Relaxed structures from a DFT study of an O dangling bond (backed by one Si) near the interface of SiO2 on Si(001)

They can include metastable forms and reference structures, such as a clean host or a free molecule. Learned potentials proposed many of the starting structures, and made any amorphous part.

A periodic cell (H5O86Si166, charge -1), relaxed in r2SCAN:
257
Lattice="12.1738 0 0 0 12.1738 0 -0.3008 0.1299 29.8115" pbc="T T T"
O 0.964 8.326 0.017
O 5.967 6.085 0.103
Si 9.359 11.252 0.114
O 3.833 1.412 0.186
Si 2.466 8.941 0.391
Si 2.285 0.938 0.521
O 10.421 10.092 0.477
Si 5.317 1.955 0.65
Si 4.476 5.565 0.633
Si 7.116 10.571 0.63
Si 11.919 3.924 0.724
Si 7.456 6.621 0.676
Si 11.732 7.678 0.652
Si 9.569 3.296 0.878
O 9.882 0.303 1.023
Si 2.341 10.992 1.658
Si 3.522 7.35 1.829
Si 6.125 0.108 1.9
Si 1.13 2.446 1.934
Si 7.205 8.597 1.935
Si 10.912 9.444 1.925
Si 8.418 4.971 2.033
Si 12.111 5.871 1.997
Si 4.834 3.746 2.054
Si 9.669 1.411 2.211
Si 0.527 10.435 3.15
Si 4.185 11.582 3.129
Si 5.327 8.024 3.243
Si 2.93 3.155 3.303
Si 1.772 6.654 3.266
Si 9.041 9.11 3.33
Si 7.807 0.711 3.424
Si 11.591 1.801 3.438
Si 6.646 4.297 3.406
Si 10.249 5.567 3.387
Si 1.128 8.569 4.538
Si 3.549 1.236 4.552
Si 5.994 6.193 4.64
Si 4.755 9.827 4.621
Si 10.88 3.692 4.69
Si 2.374 4.928 4.72
Si 8.44 10.982 4.662
Si -0.042 12.127 4.711
Si 7.205 2.497 4.786
Si 9.653 7.36 4.757
Si 1.783 0.627 6.01
Si 5.33 1.853 6.017
Si 0.525 4.323 6.042
Si 4.205 5.547 6.041
Si 11.523 7.992 6.015
Si 2.932 9.18 5.968
Si 6.594 10.391 6.008
Si 10.262 11.578 6.035
Si 9.065 3.091 6.074
Si 7.801 6.755 6.057
Si 5.982 0.042 7.377
Si 9.668 1.248 7.392
Si 1.145 2.472 7.363
Si 4.777 3.694 7.383
Si 8.429 4.923 7.41
Si -0.071 6.155 7.385
Si 3.566 7.377 7.376
Si 7.201 8.581 7.406
Si 10.875 9.778 7.41
Si 2.356 10.986 7.379
Si 7.819 0.663 8.729
Si 11.494 1.877 8.735
Si 2.955 3.098 8.74
Si 10.27 5.545 8.743
Si 1.75 6.749 8.747
Si 4.168 11.595 8.748
Si 6.6 4.295 8.758
Si 5.385 7.965 8.768
Si 9.038 9.171 8.767
Si 0.524 10.417 8.752
Si -0.082 0.076 10.113
Si 3.555 1.265 10.095
Si 7.229 2.483 10.114
Si 10.896 3.712 10.097
Si 2.368 4.92 10.111
Si 5.982 6.118 10.132
Si 9.634 7.331 10.127
Si 1.114 8.574 10.091
Si 4.782 9.792 10.123
Si 8.428 11.025 10.097
Si 5.385 1.871 11.447
Si 2.937 9.168 11.442
Si 1.733 0.683 11.483
Si 9.065 3.123 11.461
Si 0.559 4.298 11.47
Si 4.163 5.521 11.521
Si 7.813 6.707 11.502
Si 11.469 7.954 11.458
Si 6.609 10.43 11.468
Si 10.249 11.655 11.454
Si 5.993 0.085 12.841
Si 9.669 1.32 12.829
Si -0.044 6.124 12.805
Si 3.52 7.378 12.85
Si 7.196 8.581 12.787
Si 10.822 9.8 12.768
Si 2.32 10.988 12.777
Si 1.167 2.502 12.894
Si 4.79 3.659 12.852
Si 8.449 4.889 12.902
Si 5.37 8.021 14.146
Si 8.992 9.231 14.135
Si 0.484 10.35 14.1
Si 4.129 11.594 14.136
Si 7.825 0.782 14.187
Si 11.478 1.923 14.227
Si 10.348 5.537 14.188
Si 1.721 6.724 14.245
Si 3.021 3.042 14.29
Si 6.585 4.245 14.252
Si 5.978 6.186 15.429
Si 9.741 7.434 15.444
Si -0.112 12.174 15.44
Si 4.774 9.824 15.539
Si 8.356 11.093 15.466
Si 3.568 1.138 15.641
Si 10.899 3.738 15.646
Si 2.476 4.925 15.601
Si 1.036 8.567 15.562
Si 7.143 2.443 15.768
Si 7.923 6.655 16.605
Si 1.764 0.12 16.836
Si 2.834 9.367 16.796
Si 6.411 10.985 16.801
Si 10.276 11.44 16.75
Si 8.87 3.628 16.93
Si 0.649 4.35 16.937
Si 4.322 5.587 16.947
Si 11.266 8.458 16.95
Si 5.512 1.121 17.019
O 8.297 5.151 17.126
O 10.735 9.96 17.282
O 2.323 10.833 17.311
H 4.812 4.341 17.611
O 0.313 5.763 17.656
O 7.798 7.733 17.813
H 10.037 0.155 17.919
O 1.018 3.323 18.143
O 3.074 8.405 18.092
O 1.249 0.745 18.249
O 6.827 10.224 18.201
O 9.178 3.228 18.479
O 11.389 7.861 18.464
Si 4.143 7.268 18.601
Si 6.979 8.716 18.798
O 5.503 8.099 18.934
Si 11.737 6.362 18.966
Si 1.523 2.104 19.071
Si 4.568 1.418 19.234
O 10.356 5.558 19.195
O 3.13 2.215 19.294
Si 9.522 4.264 19.706
O 4.33 12.059 19.742
O 3.67 6.51 19.912
O 7.842 8.809 20.147
O 5.567 2.191 20.241
O 0.544 6.326 20.223
O 0.64 2.049 20.424
O 8.18 4.789 20.411
O 10.537 3.426 20.619
H 2.515 10.57 20.697
O 5.753 5.805 21.008
O 10.5 0.843 21.113
O 7.931 1.469 21.101
Si 3.726 11.303 21.066
Si 11.396 2.206 21.197
O 8.613 11.105 21.175
Si 4.146 6.465 21.51
Si 8.306 9.547 21.51
Si 6.513 2.101 21.558
Si 7.035 5.068 21.557
Si 9.024 0.41 21.651
Si 0.989 6.717 21.745
O 4.863 10.342 21.685
O 2.51 7.133 21.924
O 9.676 8.935 22.097
O 3.38 0.263 22.18
O 6.702 3.576 22.165
O -0.135 7.805 22.225
O 4.902 7.771 22.186
O 3.848 5.079 22.382
Si 5.473 9.181 22.63
O 7.094 9.346 22.558
O 5.836 1.129 22.681
O 11.671 2.577 22.749
O 0.684 5.393 22.666
O 7.744 5.93 22.766
Si 10.747 8.229 23.081
Si 4.306 1.074 23.23
O 9.891 4.517 23.174
O 8.979 0.481 23.27
O 3.753 2.576 23.29
Si 3.762 4.14 23.657
Si 8.988 5.722 23.764
O 9.952 7.024 23.844
Si 10.896 3.466 23.864
Si 0.99 5.166 24.228
O 11.304 9.234 24.235
O 5.12 9.431 24.213
O 11.264 0.239 24.474
O 2.376 4.394 24.468
Si 9.795 0.899 24.585
O 4.237 0.338 24.683
O 4.971 4.434 24.72
O 9.974 2.489 24.763
O -0.207 4.229 24.808
O 1.032 6.587 25.006
O 1.663 11.972 24.962
O 4.842 7.018 25.106
O 8.476 5.299 25.249
Si 5.471 8.464 25.458
Si 0.192 12.16 25.612
O 7.089 8.417 25.688
Si 4.946 5.588 25.845
Si 11.17 9.392 25.838
Si 3.063 12.219 25.752
O 9.032 0.374 25.885
O 9.58 9.415 26.119
O 11.901 10.768 26.34
Si 1.08 7.329 26.436
O 2.255 8.449 26.451
O 0.309 1.327 26.56
O 11.854 8.136 26.626
O 2.911 1.346 26.722
Si 7.796 5.111 26.691
O 6.292 5.693 26.728
Si 8.076 9.25 26.66
O 3.261 10.945 26.724
O 3.694 5.307 26.813
O 4.806 8.925 26.871
O 7.425 10.726 26.855
O 7.561 3.562 27.119
Si 3.301 9.411 27.219
Si 8.248 12.078 27.185
Si 1.569 1.918 27.436
O 1.783 3.534 27.611
O 1.349 6.179 27.573
O 7.262 1.052 27.737
Si 2.472 5.01 27.807
O 8.729 5.894 27.772
O 8.194 8.505 28.092
Si 7.31 2.548 28.348
O 9.303 11.74 28.366
Si 8.742 7.155 28.812
O 2.999 9.318 28.814
O 1.278 1.212 28.873
H -0.153 4.307 29.13
O 5.91 2.662 29.192
H 6.023 10.483 29.203
O 8.566 2.808 29.332
O 3.124 5.168 29.293
O 10.272 7.405 29.352

A periodic cell (H5O86Si166, net moment 1 μB), relaxed in r2SCAN:
257
Lattice="12.1738 0 0 0 12.1738 0 -0.3008 0.1299 29.8115" pbc="T T T"
O 0.973 8.309 0.025
O 5.976 6.068 0.109
Si 9.374 11.236 0.113
O 3.844 1.399 0.196
Si 2.476 8.925 0.387
Si 2.294 0.928 0.518
O 10.432 10.07 0.477
Si 5.33 1.942 0.648
Si 4.484 5.55 0.629
Si 7.129 10.558 0.626
Si 11.926 3.909 0.722
Si 7.467 6.607 0.673
Si 11.74 7.659 0.65
Si 9.575 3.278 0.877
O 9.901 0.278 1.033
Si 2.351 10.978 1.663
Si 3.532 7.336 1.834
Si 6.137 0.092 1.901
Si 1.137 2.434 1.939
Si 7.213 8.583 1.934
Si 10.92 9.428 1.926
Si 8.427 4.955 2.033
Si 12.121 5.854 2.004
Si 4.842 3.733 2.058
Si 9.679 1.393 2.212
Si 0.537 10.418 3.149
Si 4.196 11.568 3.127
Si 5.338 8.01 3.243
Si 2.94 3.139 3.304
Si 1.781 6.639 3.267
Si 9.049 9.093 3.329
Si 7.816 0.694 3.425
Si 11.599 1.788 3.441
Si 6.655 4.281 3.407
Si 10.256 5.55 3.389
Si 1.139 8.555 4.543
Si 3.562 1.22 4.556
Si 6.003 6.177 4.644
Si 4.766 9.813 4.623
Si 10.889 3.677 4.697
Si 2.381 4.912 4.725
Si 8.451 10.966 4.665
Si -0.032 12.112 4.713
Si 7.215 2.481 4.788
Si 9.661 7.344 4.76
Si 1.792 0.612 6.011
Si 5.34 1.839 6.02
Si 0.534 4.309 6.046
Si 4.214 5.53 6.043
Si 11.532 7.977 6.016
Si 2.943 9.166 5.969
Si 6.604 10.376 6.008
Si 10.272 11.564 6.037
Si 9.073 3.076 6.078
Si 7.81 6.74 6.059
Si 9.677 1.233 7.396
Si 1.155 2.455 7.366
Si 4.785 3.678 7.388
Si 8.437 4.908 7.413
Si -0.064 6.141 7.389
Si 3.576 7.361 7.378
Si 7.21 8.567 7.408
Si 10.885 9.764 7.412
Si 2.367 10.972 7.382
Si 5.992 12.201 7.38
Si 7.826 0.65 8.732
Si 11.502 1.863 8.737
Si 2.964 3.081 8.743
Si 10.279 5.529 8.746
Si 1.76 6.734 8.748
Si 6.61 4.281 8.76
Si 5.394 7.949 8.771
Si 9.046 9.158 8.767
Si 0.532 10.403 8.754
Si 4.176 11.582 8.751
Si -0.073 0.062 10.115
Si 3.564 1.25 10.101
Si 7.238 2.468 10.118
Si 10.905 3.696 10.1
Si 2.375 4.904 10.111
Si 5.99 6.103 10.133
Si 9.641 7.317 10.125
Si 1.125 8.559 10.089
Si 4.791 9.778 10.124
Si 8.438 11.012 10.098
Si 2.943 9.154 11.446
Si 1.739 0.669 11.486
Si 5.394 1.858 11.451
Si 9.076 3.107 11.463
Si 0.57 4.282 11.472
Si 4.174 5.503 11.521
Si 7.824 6.693 11.505
Si 11.477 7.94 11.458
Si 6.615 10.419 11.47
Si 10.255 11.644 11.454
Si 6.002 0.073 12.845
Si 9.677 1.306 12.833
Si -0.035 6.111 12.801
Si 3.531 7.361 12.845
Si 7.203 8.568 12.782
Si 10.831 9.788 12.761
Si 2.328 10.975 12.779
Si 1.176 2.488 12.899
Si 4.798 3.644 12.856
Si 8.458 4.873 12.901
Si 9 9.223 14.138
Si 0.483 10.34 14.106
Si 4.132 11.583 14.14
Si 7.832 0.769 14.191
Si 11.486 1.911 14.229
Si 10.362 5.519 14.193
Si 1.733 6.706 14.25
Si 5.379 8.008 14.152
Si 3.032 3.026 14.296
Si 6.6 4.228 14.255
Si 5.987 6.168 15.423
Si 9.755 7.423 15.433
Si -0.109 12.164 15.447
Si 4.779 9.812 15.537
Si 8.361 11.079 15.469
Si 3.578 1.124 15.649
Si 2.491 4.91 15.605
Si 1.039 8.55 15.552
Si 10.912 3.724 15.652
Si 7.151 2.428 15.774
Si 7.935 6.645 16.614
Si 1.769 0.11 16.844
Si 2.837 9.352 16.806
Si 6.413 10.977 16.812
Si 10.278 11.431 16.761
Si 8.88 3.613 16.937
Si 0.662 4.34 16.949
Si 5.519 1.11 17.032
Si 4.34 5.573 16.957
Si 11.27 8.446 16.967
O 8.309 5.139 17.116
O 10.745 9.949 17.281
O 2.324 10.817 17.308
H 4.829 4.321 17.61
O 0.32 5.756 17.655
O 7.804 7.726 17.81
H 10.037 0.139 17.932
O 1.026 3.311 18.15
O 3.081 8.385 18.09
O 6.835 10.214 18.205
O 1.256 0.735 18.253
O 9.181 3.215 18.484
O 11.393 7.846 18.471
Si 4.155 7.253 18.611
Si 6.989 8.707 18.807
O 5.511 8.091 18.933
Si 11.744 6.343 18.975
Si 1.531 2.092 19.082
Si 4.574 1.404 19.25
O 10.362 5.54 19.187
O 3.139 2.206 19.295
Si 9.529 4.25 19.715
O 4.33 12.043 19.741
O 3.678 6.492 19.914
O 7.858 8.796 20.148
O 5.575 2.176 20.249
O 0.552 6.307 20.226
O 0.649 2.034 20.432
O 8.188 4.779 20.413
O 10.551 3.413 20.619
H 2.523 10.554 20.703
O 5.761 5.79 21.008
O 10.507 0.83 21.114
O 7.941 1.456 21.104
Si 3.733 11.287 21.072
Si 11.404 2.19 21.205
O 8.62 11.092 21.173
Si 4.154 6.448 21.517
Si 8.318 9.535 21.516
Si 6.524 2.087 21.568
Si 7.043 5.057 21.563
Si 9.032 0.396 21.655
O 4.875 10.326 21.683
Si 0.998 6.701 21.752
O 2.519 7.116 21.923
O 9.688 8.924 22.099
O 3.393 0.25 22.182
O 6.713 3.565 22.17
O -0.126 7.791 22.224
O 4.91 7.757 22.184
O 3.859 5.065 22.389
Si 5.482 9.166 22.632
O 7.104 9.329 22.558
O 5.847 1.116 22.689
O 0.694 5.377 22.671
O 11.677 2.563 22.755
O 7.752 5.92 22.767
Si 10.758 8.216 23.084
Si 4.316 1.061 23.236
O 9.898 4.504 23.173
O 8.987 0.464 23.272
O 3.761 2.562 23.292
Si 3.769 4.125 23.664
Si 8.997 5.71 23.765
O 9.962 7.011 23.845
Si 10.901 3.453 23.868
Si 0.997 5.15 24.234
O 11.317 9.22 24.238
O 5.129 9.416 24.215
O 11.271 0.226 24.477
O 2.384 4.379 24.474
Si 9.801 0.885 24.587
O 4.247 0.323 24.689
O 4.979 4.417 24.727
O 9.977 2.476 24.765
O -0.202 4.215 24.813
O 1.04 6.572 25.01
O 1.672 11.96 24.965
O 4.854 7.002 25.108
O 8.485 5.286 25.249
Si 5.481 8.449 25.46
Si 0.2 12.146 25.613
O 7.099 8.401 25.691
Si 4.957 5.573 25.849
Si 11.181 9.38 25.84
Si 3.071 12.206 25.756
O 9.037 0.361 25.888
O 9.59 9.404 26.119
O -0.264 10.756 26.343
Si 1.086 7.316 26.438
O 2.261 8.435 26.454
O 0.316 1.314 26.564
O 11.861 8.123 26.631
O 2.92 1.333 26.727
Si 7.805 5.093 26.69
O 6.302 5.675 26.734
Si 8.087 9.235 26.66
O 3.268 10.933 26.731
O 3.704 5.296 26.82
O 4.814 8.911 26.873
O 7.435 10.709 26.863
O 7.574 3.543 27.118
Si 3.31 9.398 27.217
Si 8.257 12.063 27.186
Si 1.576 1.907 27.433
O 1.789 3.522 27.615
O 1.356 6.169 27.579
O 7.268 1.032 27.746
Si 2.478 4.998 27.806
O 8.74 5.872 27.775
O 8.208 8.489 28.093
Si 7.32 2.531 28.345
O 9.315 11.73 28.369
Si 8.752 7.136 28.807
O 3.009 9.302 28.816
O 1.286 1.204 28.876
H -0.138 4.293 29.131
O 5.92 2.65 29.194
H 6.034 10.469 29.201
O 8.573 2.788 29.336
O 3.128 5.154 29.298
O 10.281 7.382 29.357

A periodic cell (H5O86Si166, charge -1), relaxed in HSE06:
257
Lattice="12.1738 0 0 0 12.1738 0 -0.3008 0.1299 29.8115" pbc="T T T"
O 5.981 6.08 0.135
O 0.97 8.316 0.052
Si 9.376 11.251 0.14
O 3.849 1.387 0.23
Si 2.472 8.932 0.408
O 10.442 10.103 0.514
Si 2.299 0.924 0.553
Si 4.489 5.556 0.647
Si 5.334 1.934 0.676
Si 7.469 6.614 0.701
Si 11.736 7.671 0.677
Si 7.137 10.562 0.66
Si 11.927 3.913 0.764
Si 9.579 3.293 0.915
O 9.881 0.311 1.038
Si 2.352 10.977 1.684
Si 3.531 7.34 1.842
Si 6.138 0.092 1.929
Si 1.142 2.433 1.963
Si 12.119 5.865 2.023
Si 7.217 8.587 1.959
Si 10.924 9.436 1.951
Si 4.845 3.736 2.065
Si 8.429 4.969 2.062
Si 9.676 1.404 2.237
Si 4.197 11.567 3.149
Si 0.542 10.42 3.174
Si 2.944 3.145 3.32
Si 1.784 6.644 3.282
Si 5.335 8.013 3.258
Si 7.818 0.698 3.449
Si 6.653 4.286 3.423
Si 10.259 5.559 3.411
Si 9.052 9.098 3.352
Si 11.603 1.787 3.457
Si 3.561 1.224 4.564
Si 1.141 8.556 4.556
Si 4.765 9.814 4.637
Si 10.891 3.68 4.703
Si 2.386 4.918 4.733
Si 6.003 6.183 4.652
Si 8.451 10.969 4.68
Si -0.033 12.113 4.729
Si 7.213 2.488 4.801
Si 9.664 7.35 4.778
Si 1.795 0.616 6.02
Si 5.339 1.84 6.027
Si 11.536 7.981 6.028
Si 2.943 9.167 5.981
Si 6.604 10.377 6.02
Si 10.272 11.565 6.049
Si 9.076 3.08 6.084
Si 0.536 4.311 6.05
Si 4.216 5.536 6.052
Si 7.809 6.744 6.068
Si 9.677 1.237 7.398
Si 1.156 2.461 7.368
Si 4.786 3.682 7.388
Si 8.438 4.911 7.416
Si -0.061 6.142 7.392
Si 3.577 7.364 7.385
Si 7.21 8.568 7.415
Si 10.886 9.766 7.42
Si 2.366 10.975 7.385
Si 5.991 12.204 7.384
Si 7.828 0.652 8.732
Si 11.504 1.867 8.736
Si 2.964 3.086 8.742
Si 10.28 5.532 8.745
Si 6.609 4.282 8.759
Si 1.76 6.736 8.75
Si 5.394 7.952 8.774
Si 9.047 9.157 8.771
Si 0.534 10.406 8.757
Si 4.178 11.583 8.751
Si -0.073 0.066 10.112
Si 3.564 1.253 10.094
Si 7.238 2.47 10.113
Si 10.905 3.7 10.096
Si 2.377 4.907 10.11
Si 5.991 6.103 10.131
Si 9.643 7.316 10.127
Si 1.123 8.561 10.088
Si 4.791 9.78 10.121
Si 8.438 11.013 10.095
Si 5.394 1.859 11.443
Si 2.946 9.155 11.435
Si 10.258 11.644 11.448
Si 1.742 0.672 11.479
Si 9.073 3.111 11.455
Si 0.568 4.284 11.465
Si 4.172 5.506 11.516
Si 7.822 6.691 11.497
Si 11.477 7.941 11.452
Si 6.618 10.419 11.462
Si 6.003 0.074 12.832
Si 9.677 1.309 12.821
Si 4.796 3.646 12.846
Si -0.037 6.111 12.794
Si 3.529 7.364 12.837
Si 7.204 8.568 12.772
Si 10.832 9.788 12.756
Si 2.328 10.975 12.765
Si 1.176 2.49 12.888
Si 8.455 4.873 12.897
Si 5.378 8.008 14.126
Si 9 9.221 14.115
Si 0.494 10.335 14.085
Si 4.136 11.584 14.118
Si 7.833 0.772 14.178
Si 11.486 1.909 14.215
Si 6.591 4.228 14.245
Si 10.356 5.521 14.174
Si 1.73 6.71 14.228
Si 3.028 3.03 14.283
Si 5.984 6.174 15.41
Si 9.748 7.423 15.417
Si 8.368 11.081 15.446
Si -0.104 12.157 15.423
Si 1.048 8.552 15.543
Si 4.781 9.813 15.512
Si 3.575 1.121 15.624
Si 10.907 3.724 15.632
Si 2.481 4.917 15.588
Si 7.145 2.427 15.761
Si 7.931 6.646 16.579
Si 10.288 11.417 16.731
Si 1.773 0.099 16.815
Si 2.849 9.352 16.773
Si 6.418 10.97 16.771
Si 8.875 3.619 16.911
Si 0.658 4.33 16.925
Si 4.33 5.576 16.927
Si 11.276 8.436 16.921
Si 5.513 1.094 17.006
O 8.308 5.141 17.087
O 10.749 9.937 17.25
O 2.336 10.815 17.281
H 4.816 4.325 17.581
O 0.313 5.724 17.667
O 7.811 7.722 17.785
H 10.05 0.123 17.905
O 1.044 3.285 18.105
O 3.1 8.391 18.064
O 1.259 0.718 18.229
O 6.831 10.204 18.166
O 11.392 7.835 18.43
O 9.175 3.231 18.462
Si 4.162 7.255 18.584
Si 6.995 8.703 18.77
O 5.525 8.077 18.91
Si 11.733 6.347 18.96
Si 1.53 2.075 19.05
Si 4.568 1.377 19.232
O 10.355 5.548 19.202
O 3.135 2.18 19.285
Si 9.518 4.254 19.698
O 4.318 12.03 19.757
O 3.694 6.503 19.897
O 7.858 8.809 20.115
O 5.58 2.142 20.229
O 0.531 6.333 20.221
O 0.632 2.031 20.393
O 8.181 4.776 20.408
O 10.528 3.4 20.601
H 2.491 10.567 20.722
O 5.759 5.791 21.02
O 10.501 0.826 21.111
O 7.932 1.431 21.122
Si 3.711 11.287 21.085
Si 11.395 2.188 21.178
O 8.631 11.082 21.182
Si 4.149 6.451 21.499
Si 8.308 9.525 21.492
Si 6.512 2.068 21.555
Si 7.038 5.044 21.556
Si 9.036 0.384 21.663
Si 0.99 6.718 21.738
O 4.835 10.315 21.704
O 2.512 7.123 21.896
O 6.699 3.549 22.142
O 9.669 8.903 22.087
O 3.379 0.249 22.198
O 4.895 7.748 22.196
O -0.129 7.806 22.23
O 3.838 5.065 22.361
O 7.086 9.323 22.523
Si 5.469 9.157 22.631
O 5.83 1.115 22.687
O 11.678 2.565 22.725
O 0.691 5.399 22.663
O 7.746 5.883 22.777
Si 10.741 8.211 23.075
Si 4.305 1.066 23.241
O 9.901 4.496 23.175
O 9.006 0.449 23.281
O 3.76 2.569 23.288
Si 3.765 4.135 23.641
Si 10.912 3.446 23.85
Si 8.996 5.693 23.768
O 9.951 7 23.828
Si 1 5.157 24.219
O 11.281 9.214 24.237
O 5.144 9.406 24.218
O 11.284 0.231 24.497
O 2.385 4.387 24.452
Si 9.813 0.881 24.594
O 4.236 0.341 24.699
O 4.976 4.44 24.695
O 9.993 2.471 24.751
O -0.19 4.208 24.789
O 1.047 6.567 25.011
O 1.673 11.964 24.982
O 4.848 7.011 25.142
O 8.502 5.28 25.261
Si 5.48 8.457 25.479
Si 0.205 12.14 25.635
O 7.094 8.419 25.721
Si 4.957 5.567 25.845
Si 11.176 9.367 25.84
Si 3.07 12.211 25.77
O 9.053 0.37 25.901
O 9.593 9.389 26.146
O -0.263 10.74 26.338
Si 1.097 7.308 26.437
O 2.265 8.432 26.468
O 0.325 1.293 26.6
O 11.872 8.113 26.618
O 2.921 1.329 26.75
Si 7.815 5.096 26.7
O 6.307 5.66 26.715
Si 8.09 9.243 26.688
O 3.261 10.933 26.736
O 3.716 5.254 26.816
O 4.807 8.929 26.882
O 7.455 10.724 26.878
O 7.585 3.555 27.15
Si 3.302 9.403 27.233
Si 8.278 12.075 27.205
Si 1.582 1.897 27.466
O 1.796 3.513 27.637
O 1.376 6.157 27.568
O 7.298 1.05 27.759
Si 2.494 4.987 27.814
O 8.731 5.897 27.781
O 8.203 8.498 28.117
Si 7.332 2.541 28.377
O 9.322 11.732 28.392
Si 8.75 7.147 28.83
O 2.994 9.313 28.827
O 1.298 1.202 28.907
O 5.931 2.631 29.219
H -0.149 4.291 29.168
H 6.044 10.476 29.234
O 3.148 5.168 29.295
O 8.575 2.819 29.368
O 10.275 7.395 29.38
